Relaxed surfaces of NaScP2S6 (P-31c)

Miller indices refer to the conventional cell with roughly a = 6.2 Å, c = 13.7 Å. A slab's termination, or an adsorbate's site, needn't be the most stable one. Unless it was free, the lattice is the bulk crystal's, which may come from another functional.

A (0001) slab (2 Na, 4 P, 12 S and 2 Sc atoms), relaxed in r2SCAN:
20
Lattice="6.2985 0 0 -3.1492 5.4546 0 0 0 24.9629" pbc="T T F"
S 0.791 1.849 7.45
S -1.944 3.845 7.45
S 1.153 5.215 7.45
P 0 3.636 8.011
Sc 0 0 9.111
Na 3.149 1.818 9.111
P 0 3.636 10.212
S -0.791 1.849 10.772
S 1.944 3.845 10.772
S -1.153 5.215 10.772
S 4.302 0.239 14.19
S 1.206 1.61 14.19
S 3.94 3.606 14.19
P 3.149 1.818 14.751
Sc 0 0 15.852
Na 0 3.636 15.852
P 3.149 1.818 16.952
S 1.997 0.239 17.513
S 5.093 1.61 17.513
S 2.358 3.606 17.513
